Relaxed structures from a DFT study of interstitial C near the interface of SiO2 on the polar faces of 4H-SiC

They can include metastable forms and reference structures, such as a clean host or a free molecule. Learned potentials proposed many of the starting structures, and made any amorphous part.

A periodic cell (C92H8O63Si120, charge -2), relaxed in r2SCAN:
283
Lattice="11.0972 0 0 -0.4268 11.089 0 -0.8096 0.6209 25.9901" pbc="T T T"
C 4.058 4.639 0.454
C 4.95 1.64 0.637
C 7.119 3.816 0.606
C 3.169 7.631 0.613
C 7.991 1.002 0.732
C 0.984 5.295 0.728
C 6.153 6.864 0.657
C 8.283 9.002 0.69
C 10.869 0.093 0.758
C 1.912 2.377 0.753
C 10.057 3.026 0.781
C 9.186 6.045 0.812
C 0.188 8.275 0.803
C 5.313 9.815 0.78
C 2.331 10.558 0.756
Si 5.825 5.056 1.126
Si 3.651 2.913 1.232
Si 2.762 5.863 1.168
Si 6.636 2.158 1.333
Si 4.872 8.082 1.331
Si 1.896 8.818 1.347
Si 7.046 10.294 1.288
Si 1.476 0.662 1.38
Si 0.638 3.569 1.397
Si 8.76 4.285 1.384
Si -0.228 6.57 1.441
Si 7.842 7.29 1.35
Si 9.985 9.482 1.377
Si 4.049 11.052 1.364
Si 9.654 1.346 1.502
C 6.104 4.749 2.856
C 3.649 2.932 3.144
C 2.669 5.9 3.106
C 6.65 2.048 3.219
C 7.841 7.29 3.22
C 4.82 8.16 3.203
C 1.884 8.826 3.236
C 7.041 10.251 3.202
C 4.033 11.075 3.239
C 1.484 0.676 3.258
C 9.632 1.36 3.333
C 0.677 3.608 3.271
C 8.833 4.305 3.255
C -0.262 6.571 3.29
C 9.992 9.505 3.257
Si 5.372 3.358 3.799
Si 2.396 4.165 3.829
Si 7.463 5.533 3.817
Si 1.432 7.095 3.85
Si 6.557 8.519 3.848
Si 6.197 0.388 3.858
Si 3.199 1.222 3.85
Si 0.232 1.901 3.919
Si 8.324 2.606 3.881
Si 10.483 4.819 3.892
Si 9.539 7.787 3.885
Si 3.58 9.374 3.864
Si 0.606 10.038 3.879
Si 8.723 10.73 3.897
C 5.438 5.386 4.023
Si 4.213 6.571 3.969
C 5.341 3.287 5.731
C 2.368 4.153 5.75
C 7.535 5.574 5.737
C 6.177 0.392 5.759
C 3.176 1.195 5.759
C 0.208 1.904 5.799
C 8.311 2.618 5.775
C 10.467 4.843 5.778
C 1.44 7.097 5.755
C 9.562 7.814 5.772
C 6.566 8.541 5.754
C 3.581 9.356 5.768
C 0.606 10.044 5.778
C 8.719 10.749 5.784
Si 5.687 5.152 5.942
C 4.299 6.498 5.868
Si 1.484 0.68 6.399
Si 9.582 1.393 6.383
Si 6.598 2.118 6.385
Si 3.647 2.909 6.377
Si 0.662 3.637 6.381
Si 8.746 4.351 6.382
Si 2.705 5.883 6.441
Si -0.246 6.583 6.373
Si 7.851 7.294 6.358
Si 4.845 8.126 6.432
Si 1.89 8.814 6.388
Si 9.999 9.53 6.397
Si 7.009 10.257 6.394
Si 4.031 11.056 6.389
C 5.71 5.128 8.196
C 7.85 7.333 8.246
C 1.477 0.679 8.3
C 9.579 1.392 8.266
C 6.588 2.128 8.276
C 3.614 2.899 8.29
C 0.642 3.633 8.272
C 8.733 4.353 8.269
C 2.723 5.853 8.331
C -0.23 6.587 8.261
C 4.876 8.102 8.318
C 1.895 8.809 8.291
C 10.003 9.539 8.292
C 7.011 10.284 8.3
C 4.03 11.039 8.3
Si 6.959 3.893 8.805
Si 9.144 6.115 8.83
Si 7.873 0.926 8.919
Si 4.883 1.671 8.936
Si 1.914 2.414 8.923
Si 10.033 3.11 8.856
Si 4.054 4.633 8.89
Si 1.033 5.351 8.931
Si 6.141 6.811 8.863
Si 3.177 7.579 8.93
Si 0.187 8.305 8.905
Si 8.284 9.043 8.904
Si 5.305 9.805 8.943
Si 2.328 10.535 8.918
Si -0.666 11.27 8.909
C 10.044 3.099 10.727
C 6.973 3.858 10.687
C 9.149 6.127 10.69
C 7.874 0.929 10.841
C 1.901 2.417 10.843
C 4.026 4.62 10.832
C 1.032 5.349 10.846
C 6.154 6.841 10.794
C 3.18 7.58 10.844
C 0.184 8.302 10.807
C 8.287 9.052 10.812
C 2.32 10.534 10.818
C -0.673 11.279 10.813
C 4.873 1.663 10.88
C 5.303 9.803 10.852
Si 8.716 4.359 11.103
Si 1.465 0.685 11.418
Si 6.599 2.179 11.447
Si 5.759 5.102 11.384
Si -0.274 6.568 11.409
Si 7.865 7.306 11.393
Si 1.887 8.809 11.43
Si 10.003 9.549 11.406
Si 9.581 1.432 11.458
Si 3.595 2.916 11.498
Si 0.593 3.627 11.465
Si 2.754 5.85 11.457
Si 4.895 8.07 11.466
Si 7.015 10.29 11.452
Si 4.014 11.014 11.488
C 8.727 4.346 12.835
C 1.466 0.686 13.285
C 5.804 5.089 13.284
C -0.298 6.544 13.32
C 7.889 7.28 13.303
C 1.866 8.807 13.313
C 10.005 9.567 13.286
C 7.012 10.288 13.349
C 9.575 1.461 13.45
C 6.61 2.186 13.398
C 0.554 3.633 13.429
C 2.772 5.868 13.375
C 4.907 8.065 13.425
C 4.008 10.992 13.419
C 3.573 2.93 13.477
Si 7.623 5.446 13.807
Si 8.344 2.888 13.892
Si 10.183 4.801 13.863
Si 4.542 6.307 13.931
Si 1.41 7.08 13.909
Si 9.583 7.823 13.865
Si 0.606 10.054 13.901
Si 8.719 10.788 13.945
Si 6.159 0.438 13.972
Si 3.153 1.159 13.975
Si 0.214 1.883 14.006
Si 5.337 3.422 13.97
Si 2.239 4.203 14.047
Si 6.65 8.535 13.977
Si 3.547 9.227 14.042
C 8.708 4.415 15.162
H 1.252 7.156 15.358
O 9.525 7.958 15.503
O 6.047 0.437 15.595
O 2.947 1.039 15.614
O 5.495 3.63 15.613
O 4.77 6.173 15.571
O 6.973 8.577 15.62
O 0.66 10.22 15.555
O 8.724 10.534 15.585
O 0.416 1.669 15.677
O 1.989 4.487 15.672
O 3.317 8.958 15.671
Si 8.472 9.022 16.144
Si 1.521 0.555 16.235
H 8.688 4.456 16.248
Si 5.17 4.922 16.529
H 10.377 1.748 17.082
Si 2.387 5.141 17.102
O 2.429 6.758 17.12
Si 3.066 8.255 17.122
Si 6.201 0.761 17.15
O 7.426 1.798 17.325
O 3.868 4.582 17.432
O 4.864 1.474 17.744
O 6.26 5.291 17.664
O 8.736 8.976 17.717
O 4.527 8.188 17.804
O 1.212 11.512 17.84
O 9.997 1.543 17.95
O 6.054 10.425 17.889
O 2.081 9.113 18.084
O 1.473 4.582 18.317
Si 8.589 2.163 18.387
O 8.704 3.785 18.524
O 8.927 6.495 18.704
Si 5.557 9.081 18.653
Si 8.372 8.003 18.948
Si 1.465 10.335 18.952
Si 4.534 2.227 19.144
O 6.76 8.082 19.062
O 2.97 2.607 19.277
Si 5.863 5.05 19.258
O 5.465 3.497 19.422
Si 8.684 5.088 19.488
Si 1.857 3.711 19.643
H 4.818 5.95 19.733
O 0.05 10.019 19.656
O 8.146 1.458 19.776
O 4.829 9.562 19.999
O 7.209 5.24 20.141
O 0.503 3.005 20.186
O 2.488 10.683 20.183
O 4.953 1.172 20.284
O 9.03 8.599 20.283
O 9.787 4.883 20.641
Si 4.042 10.781 20.69
O 2.413 4.673 20.848
Si 10.078 9.7 20.829
Si 8.653 1.177 21.283
Si -0.531 3.616 21.295
O 9.245 11.002 21.303
O 9.502 2.492 21.718
O 1.022 6.714 21.727
O -0.251 9.03 22.082
O 7.335 0.94 22.203
Si 1.64 5.272 22.154
O 4.504 10.701 22.235
O 0.409 4.23 22.479
Si 0.181 7.639 22.766
Si 5.62 11.538 23.09
O 9.96 6.786 23.203
O 2.537 5.542 23.459
O 5.242 1.602 23.846
O 1.146 7.921 24.032
O 8.867 4.43 24.092
O 4.065 3.702 24.177
O 3.929 8.184 24.227
O 6.679 8.249 24.236
O 9.835 2.024 24.296
O 5.067 5.999 24.271
O 2.393 10.115 24.32
O 8.707 10.379 24.317
O 6.16 10.641 24.295
O 0.013 11.204 24.331
O 2.635 1.57 24.353
Si 9.589 5.863 24.482
Si 3.663 5.184 24.583
Si 4.073 2.222 24.759
Si 5.317 7.524 24.793
Si 2.447 8.563 24.764
Si 7.321 9.662 24.836
Si 1.51 11.312 24.911
Si 9.65 11.613 24.891
Si 8.856 3.091 25.055
O 7.547 2.042 25.314
O -0.091 5.673 25.282
O 8.529 6.74 25.343
H 6.445 4.309 25.52
H 1.007 3.012 25.65
H -0.643 8.847 25.698
H 4.478 10.464 25.678

A periodic cell (C92H8O63Si120, charge -2), relaxed in r2SCAN:
283
Lattice="11.0972 0 0 -0.4268 11.089 0 -0.8096 0.6209 25.9901" pbc="T T T"
C 4.081 4.619 0.422
C 3.181 7.619 0.534
C 4.947 1.642 0.632
C 0.974 5.284 0.641
C 6.191 6.852 0.595
C 5.334 9.884 0.636
C 7.985 1.032 0.723
C 7.078 3.863 0.691
C 8.294 9.014 0.675
C 2.34 10.546 0.743
C 10.869 0.101 0.755
C 1.905 2.369 0.75
C 10.034 3.042 0.765
C 9.201 6.058 0.803
C 0.206 8.278 0.793
Si 2.742 5.829 1.048
Si 4.917 8.151 1.14
Si 3.644 2.901 1.221
Si 5.781 5.1 1.184
Si 7.048 10.32 1.249
Si 6.618 2.172 1.333
Si 7.861 7.308 1.332
Si 1.928 8.797 1.334
Si 1.483 0.647 1.379
Si 0.626 3.575 1.367
Si 8.755 4.308 1.379
Si -0.196 6.569 1.427
Si 10.003 9.483 1.373
Si 4.057 11.037 1.359
Si 9.652 1.359 1.49
C 2.73 5.792 2.938
C 4.939 8.172 2.936
C 5.761 5.067 3.054
C 6.608 2.147 3.22
C 3.633 2.889 3.151
C 0.628 3.602 3.246
C 7.883 7.304 3.215
C 1.934 8.78 3.223
C 7.049 10.307 3.17
C 4.05 11.009 3.237
C 1.486 0.653 3.257
C 9.618 1.382 3.323
C 8.739 4.351 3.252
C -0.181 6.56 3.284
C 10.015 9.507 3.253
Si 4.474 6.397 3.406
Si 5.322 3.4 3.814
Si 2.362 4.14 3.782
Si 7.407 5.591 3.837
Si 6.565 8.542 3.8
Si 6.177 0.416 3.851
Si 3.212 1.162 3.851
Si 0.227 1.889 3.913
Si 8.307 2.629 3.882
Si 10.454 4.844 3.882
Si 1.605 7.041 3.864
Si 9.598 7.781 3.88
Si 3.657 9.197 3.886
Si 0.647 10 3.875
Si 8.733 10.74 3.888
C 4.364 6.931 4.989
C 5.328 3.377 5.734
C 2.333 4.144 5.721
C 7.416 5.588 5.745
C 6.599 8.581 5.729
C 6.177 0.421 5.758
C 3.186 1.201 5.761
C 0.204 1.897 5.795
C 8.303 2.631 5.77
C 10.436 4.848 5.772
C 1.504 7.056 5.781
C 9.579 7.797 5.771
C 3.6 9.377 5.801
C 0.623 10.023 5.776
C 8.728 10.758 5.776
C 4.424 6.241 6.272
Si 4.865 8.06 6.335
Si 1.49 0.667 6.397
Si 9.582 1.394 6.382
Si 6.589 2.136 6.373
Si 3.615 2.922 6.372
Si 0.64 3.633 6.375
Si 8.716 4.366 6.372
Si -0.215 6.579 6.38
Si 7.836 7.331 6.355
Si 1.931 8.799 6.395
Si 10.01 9.525 6.391
Si 7.015 10.271 6.395
Si 4.033 11.056 6.408
Si 5.744 5.066 6.483
Si 2.719 5.816 6.527
C 7.847 7.334 8.249
C 1.478 0.674 8.301
C 9.575 1.393 8.268
C 6.584 2.132 8.278
C 3.61 2.9 8.297
C 0.636 3.63 8.274
C 8.725 4.357 8.269
C -0.231 6.58 8.274
C 4.886 8.117 8.338
C 1.903 8.801 8.302
C 10.006 9.534 8.291
C 7.012 10.288 8.304
C 4.036 11.046 8.319
C 5.75 5.079 8.361
C 2.696 5.829 8.417
Si 9.144 6.119 8.841
Si 7.87 0.917 8.923
Si 1.908 2.408 8.929
Si 10.035 3.108 8.859
Si 7.001 3.846 8.896
Si 6.141 6.849 8.906
Si 3.193 7.577 8.944
Si 0.195 8.3 8.911
Si 8.285 9.046 8.906
Si 2.334 10.527 8.924
Si -0.665 11.266 8.91
Si 4.88 1.667 8.952
Si 4.023 4.614 8.959
Si 1.015 5.343 8.975
Si 5.304 9.802 8.958
C 10.044 3.097 10.734
C 6.992 3.839 10.749
C 9.146 6.123 10.704
C 6.158 6.837 10.826
C 0.185 8.297 10.818
C 8.288 9.049 10.819
C 2.322 10.531 10.828
C -0.672 11.277 10.817
C 7.875 0.926 10.85
C 4.876 1.665 10.899
C 1.901 2.415 10.854
C 4.029 4.612 10.876
C 1.02 5.341 10.884
C 3.183 7.577 10.867
C 5.308 9.809 10.875
Si 8.731 4.357 11.139
Si 1.468 0.68 11.426
Si 5.767 5.097 11.42
Si -0.277 6.567 11.431
Si 7.869 7.305 11.413
Si 1.889 8.805 11.441
Si 10.005 9.545 11.413
Si 9.582 1.428 11.465
Si 6.604 2.163 11.483
Si 3.595 2.908 11.525
Si 0.592 3.621 11.486
Si 2.75 5.851 11.482
Si 4.894 8.073 11.485
Si 7.016 10.287 11.465
Si 4.017 11.011 11.501
C 8.742 4.347 12.867
C 1.469 0.682 13.295
C 5.811 5.085 13.314
C -0.296 6.544 13.344
C 7.894 7.279 13.324
C 1.868 8.804 13.326
C 10.007 9.565 13.295
C 6.615 2.177 13.428
C 0.558 3.627 13.449
C 2.773 5.865 13.4
C 4.911 8.062 13.447
C 7.018 10.285 13.363
C 4.009 10.989 13.433
C 9.579 1.458 13.46
C 3.575 2.924 13.499
Si 7.632 5.445 13.834
Si 8.352 2.884 13.915
Si 10.193 4.8 13.893
Si 1.412 7.081 13.928
Si 9.587 7.824 13.884
Si 0.609 10.05 13.911
Si 6.161 0.427 13.989
Si 3.155 1.152 13.99
Si 0.218 1.878 14.018
Si 5.34 3.416 13.995
Si 4.545 6.306 13.954
Si 6.652 8.533 13.995
Si 8.723 10.786 13.957
Si 2.242 4.198 14.066
Si 3.547 9.224 14.055
C 8.715 4.411 15.19
H 1.251 7.16 15.376
O 9.53 7.962 15.521
O 6.042 0.409 15.611
O 2.949 1.031 15.629
O 5.493 3.623 15.637
O 4.772 6.168 15.595
O 6.977 8.578 15.637
O 0.659 10.215 15.566
O 8.728 10.536 15.599
O 0.419 1.663 15.689
O 1.99 4.476 15.691
O 3.311 8.954 15.682
Si 1.522 0.548 16.245
Si 8.475 9.025 16.159
H 8.692 4.452 16.276
Si 5.17 4.917 16.552
H 10.393 1.751 17.076
Si 2.386 5.134 17.119
O 2.426 6.75 17.135
Si 3.065 8.246 17.129
Si 6.208 0.748 17.16
O 7.436 1.786 17.314
O 3.867 4.578 17.455
O 6.26 5.281 17.687
O 8.733 8.976 17.732
O 4.876 1.468 17.755
O 4.53 8.175 17.801
O 10.009 1.547 17.943
O 6.061 10.417 17.908
O 1.216 11.507 17.85
O 2.084 9.104 18.095
O 1.472 4.573 18.332
Si 8.597 2.158 18.375
O 8.703 3.78 18.519
O 8.926 6.486 18.707
Si 5.556 9.067 18.656
Si 8.368 7.992 18.954
Si 1.462 10.325 18.958
O 6.756 8.067 19.069
Si 4.538 2.214 19.155
O 2.973 2.59 19.277
Si 5.867 5.037 19.28
O 5.466 3.483 19.445
Si 8.688 5.079 19.489
Si 1.861 3.692 19.65
O 0.038 10.011 19.643
O 8.152 1.451 19.761
H 4.824 5.936 19.762
O 4.811 9.54 19.995
O 0.508 2.982 20.19
O 7.218 5.225 20.156
O 2.475 10.67 20.197
O 4.947 1.153 20.292
O 9.022 8.585 20.292
O 9.799 4.869 20.634
Si 4.033 10.761 20.692
Si 10.073 9.692 20.82
O 2.42 4.644 20.86
Si 8.653 1.17 21.268
Si -0.528 3.599 21.292
O 9.24 10.992 21.298
O 9.501 2.481 21.714
O 1.01 6.679 21.712
O -0.242 9.022 22.062
O 7.328 0.945 22.176
Si 1.639 5.247 22.159
O 4.512 10.67 22.231
O 0.406 4.207 22.484
Si 0.166 7.619 22.735
Si 5.627 11.524 23.067
O 9.923 6.792 23.163
O 2.54 5.517 23.463
O 5.237 1.565 23.838
O 1.144 7.893 23.99
O 4.103 3.681 24.148
O 8.801 4.44 24.063
O 5.091 5.98 24.209
O 3.946 8.174 24.19
O 6.7 8.252 24.19
O 9.785 2.029 24.299
O 2.37 10.105 24.263
O 8.738 10.371 24.312
O 6.208 10.646 24.263
O 0.016 11.245 24.317
O 2.641 1.568 24.352
Si 9.545 5.866 24.438
Si 3.699 5.161 24.554
Si 5.347 7.502 24.736
Si 2.447 8.552 24.703
Si 4.083 2.208 24.75
Si 7.346 9.653 24.814
Si 1.516 11.305 24.896
Si 9.652 11.625 24.887
Si 8.811 3.113 25.037
O -0.138 5.63 25.215
O 7.474 2.116 25.307
O 8.522 6.751 25.333
H 1.01 2.997 25.646
H 6.35 4.422 25.591
H 4.516 10.666 25.55
H -0.626 8.852 25.688

A periodic cell (C92H8O63Si120, charge -1, net moment 1 μB), relaxed in r2SCAN:
283
Lattice="11.0972 0 0 -0.4268 11.089 0 -0.8096 0.6209 25.9901" pbc="T T T"
C 4.069 4.624 0.48
C 4.953 1.624 0.632
C 7.11 3.816 0.648
C 3.174 7.619 0.619
C 8 0.991 0.716
C 1.916 2.365 0.75
C 0.989 5.286 0.725
C 6.159 6.844 0.686
C 8.289 8.993 0.689
C 10.874 0.083 0.751
C 10.063 3.014 0.77
C 9.194 6.036 0.802
C 0.193 8.267 0.8
C 5.318 9.801 0.778
C 2.335 10.546 0.753
Si 3.651 2.894 1.228
Si 5.815 5.051 1.165
Si 2.764 5.854 1.173
Si 6.642 2.131 1.311
Si 7.856 7.287 1.347
Si 4.873 8.072 1.335
Si 1.899 8.81 1.345
Si 7.051 10.282 1.278
Si 1.479 0.649 1.374
Si 0.642 3.56 1.387
Si 8.78 4.273 1.366
Si -0.222 6.564 1.434
Si 9.991 9.475 1.372
Si 4.05 11.038 1.357
Si 9.661 1.334 1.49
C 6.067 4.775 2.963
C 3.658 2.92 3.146
C 2.664 5.89 3.115
C 6.665 2.028 3.196
C 8.849 4.291 3.236
C 7.852 7.276 3.222
C 4.825 8.164 3.21
C 1.886 8.82 3.236
C 7.047 10.245 3.195
C 4.034 11.071 3.233
C 1.484 0.668 3.253
C 9.636 1.352 3.324
C 0.68 3.598 3.264
C -0.261 6.566 3.284
C 9.996 9.501 3.253
Si 5.394 3.256 3.809
Si 2.388 4.154 3.833
Si 7.554 5.514 3.835
Si 6.198 0.369 3.854
Si 3.194 1.208 3.852
Si 0.233 1.893 3.918
Si 8.337 2.593 3.876
Si 10.498 4.816 3.89
Si 1.423 7.094 3.856
Si 9.549 7.79 3.887
Si 6.565 8.522 3.851
Si 3.577 9.379 3.87
Si 0.607 10.034 3.88
Si 8.728 10.725 3.897
C 5.417 5.437 4.039
Si 4.162 6.616 3.986
C 5.331 3.311 5.712
C 2.359 4.158 5.748
C 7.522 5.581 5.728
C 6.173 0.401 5.751
C 3.173 1.2 5.756
C 0.203 1.906 5.794
C 8.307 2.622 5.763
C 10.46 4.845 5.771
C 1.429 7.102 5.756
C 9.558 7.818 5.77
C 6.559 8.548 5.752
C 3.575 9.365 5.768
C 0.602 10.047 5.776
C 8.716 10.752 5.779
C 4.275 6.518 5.88
Si 5.673 5.175 6.001
Si 1.479 0.682 6.403
Si 9.58 1.394 6.384
Si 6.595 2.127 6.379
Si 3.632 2.914 6.378
Si 0.653 3.638 6.384
Si 8.742 4.352 6.381
Si -0.254 6.587 6.377
Si 7.848 7.309 6.361
Si 4.835 8.142 6.441
Si 1.884 8.82 6.394
Si 9.997 9.534 6.4
Si 7.006 10.265 6.398
Si 4.026 11.063 6.393
Si 2.686 5.89 6.453
C 5.703 5.135 8.168
C 7.845 7.338 8.24
C 1.472 0.684 8.297
C 9.573 1.398 8.261
C 6.58 2.136 8.263
C 3.61 2.905 8.283
C 0.635 3.638 8.268
C 8.726 4.36 8.258
C 2.714 5.858 8.332
C -0.236 6.591 8.259
C 4.871 8.11 8.318
C 1.89 8.814 8.289
C 9.998 9.544 8.289
C 7.006 10.291 8.295
C 4.026 11.045 8.297
Si 6.955 3.897 8.8
Si 9.14 6.121 8.832
Si 7.868 0.932 8.917
Si 4.877 1.676 8.937
Si 1.908 2.418 8.925
Si 10.028 3.114 8.856
Si 4.044 4.638 8.89
Si 1.025 5.355 8.937
Si 6.137 6.821 8.863
Si 3.171 7.585 8.935
Si 0.182 8.31 8.909
Si 8.28 9.05 8.906
Si 5.301 9.813 8.947
Si 2.323 10.54 8.921
Si -0.672 11.275 8.911
C 10.038 3.105 10.722
C 6.967 3.866 10.677
C 9.144 6.132 10.686
C 7.868 0.936 10.834
C 1.896 2.424 10.838
C 4.023 4.627 10.824
C 1.027 5.354 10.845
C 6.149 6.844 10.786
C 3.175 7.586 10.842
C 0.179 8.307 10.805
C 8.281 9.058 10.808
C 5.298 9.809 10.849
C 2.315 10.539 10.816
C -0.678 11.286 10.809
C 4.868 1.668 10.874
Si 8.711 4.365 11.103
Si 1.461 0.69 11.419
Si 6.594 2.185 11.446
Si 5.755 5.108 11.386
Si -0.279 6.574 11.411
Si 7.86 7.311 11.393
Si 1.881 8.815 11.432
Si 9.999 9.555 11.407
Si 9.575 1.438 11.459
Si 3.59 2.922 11.498
Si 0.588 3.632 11.467
Si 2.75 5.855 11.459
Si 4.89 8.075 11.467
Si 7.01 10.296 11.452
Si 4.009 11.019 11.489
C 8.722 4.351 12.832
C 1.462 0.692 13.282
C 5.8 5.094 13.278
C -0.303 6.548 13.318
C 7.884 7.285 13.299
C 1.862 8.812 13.311
C 10.001 9.573 13.283
C 7.009 10.294 13.345
C 9.57 1.466 13.446
C 6.605 2.192 13.391
C 0.55 3.638 13.426
C 2.768 5.873 13.373
C 4.904 8.069 13.42
C 4.005 10.997 13.416
C 3.569 2.936 13.472
Si 7.619 5.451 13.806
Si 8.339 2.893 13.89
Si 10.177 4.806 13.862
Si 4.539 6.312 13.931
Si 1.405 7.086 13.91
Si 9.578 7.829 13.864
Si 0.603 10.059 13.901
Si 8.715 10.793 13.945
Si 6.156 0.444 13.971
Si 3.149 1.164 13.974
Si 0.21 1.888 14.007
Si 5.333 3.427 13.968
Si 2.234 4.208 14.05
Si 6.646 8.541 13.977
Si 3.543 9.231 14.042
C 8.702 4.42 15.159
H 1.248 7.159 15.358
O 9.521 7.963 15.499
O 6.046 0.447 15.592
O 2.945 1.046 15.611
O 5.495 3.635 15.607
O 4.773 6.177 15.567
O 6.971 8.582 15.616
O 0.658 10.226 15.553
O 8.72 10.539 15.582
O 0.414 1.674 15.674
O 1.985 4.491 15.672
O 3.316 8.96 15.667
Si 8.47 9.027 16.145
Si 1.519 0.561 16.235
H 8.682 4.462 16.245
Si 5.172 4.926 16.528
Si 6.206 0.762 17.15
H 10.381 1.753 17.087
Si 2.388 5.145 17.105
O 2.43 6.761 17.114
Si 3.069 8.258 17.12
O 7.429 1.801 17.324
O 3.869 4.583 17.427
O 4.868 1.468 17.75
O 6.264 5.293 17.661
O 8.739 8.979 17.715
O 1.64 0.429 17.839
O 4.531 8.189 17.798
O 6.064 10.422 17.878
O 10 1.541 17.952
O 2.084 9.118 18.08
O 1.482 4.589 18.327
Si 8.592 2.164 18.387
O 8.712 3.786 18.524
Si 5.564 9.081 18.646
O 8.935 6.497 18.704
Si 8.377 8.004 18.946
Si 1.469 10.339 18.949
Si 4.541 2.228 19.148
O 6.765 8.08 19.058
O 2.977 2.608 19.279
Si 5.869 5.053 19.255
O 5.473 3.498 19.419
Si 8.69 5.091 19.487
Si 1.866 3.712 19.649
H 4.822 5.95 19.731
O 0.055 10.022 19.654
O 8.149 1.459 19.777
O 4.837 9.567 19.991
O 7.215 5.243 20.139
O 0.511 3.007 20.192
O 2.493 10.686 20.18
O 4.958 1.177 20.294
O 9.033 8.602 20.283
O 9.792 4.886 20.644
Si 4.046 10.782 20.682
Si 10.083 9.701 20.824
O 2.425 4.664 20.865
Si 8.661 1.177 21.279
Si -0.528 3.617 21.294
O 9.253 11.003 21.31
O 9.506 2.494 21.722
O 1.043 6.714 21.738
O -0.243 9.03 22.079
O 7.345 0.935 22.208
Si 1.647 5.265 22.163
O 4.509 10.69 22.231
O 0.408 4.232 22.487
Si 0.19 7.641 22.759
Si 5.627 11.526 23.079
O 9.97 6.785 23.2
O 2.534 5.532 23.484
O 5.247 1.583 23.849
O 1.145 7.92 24.04
O 8.873 4.426 24.09
O 4.072 3.691 24.19
O 9.844 2.011 24.293
O 5.079 5.977 24.296
O 3.937 8.163 24.251
O 6.682 8.23 24.26
O 2.413 10.105 24.328
O 8.714 10.363 24.319
O 6.164 10.628 24.291
O 0.02 11.182 24.328
O 2.632 1.561 24.352
Si 9.602 5.857 24.47
Si 3.67 5.171 24.591
Si 4.074 2.203 24.748
Si 5.324 7.503 24.81
Si 2.45 8.551 24.765
Si 7.324 9.652 24.83
Si 1.516 11.298 24.904
Si 9.657 11.597 24.881
Si 8.864 3.082 25.038
O 7.545 2.045 25.303
O -0.081 5.663 25.282
O 8.543 6.734 25.338
H 1.018 3.001 25.646
H 6.409 4.344 25.554
H -0.635 8.841 25.694
H 4.479 10.445 25.676
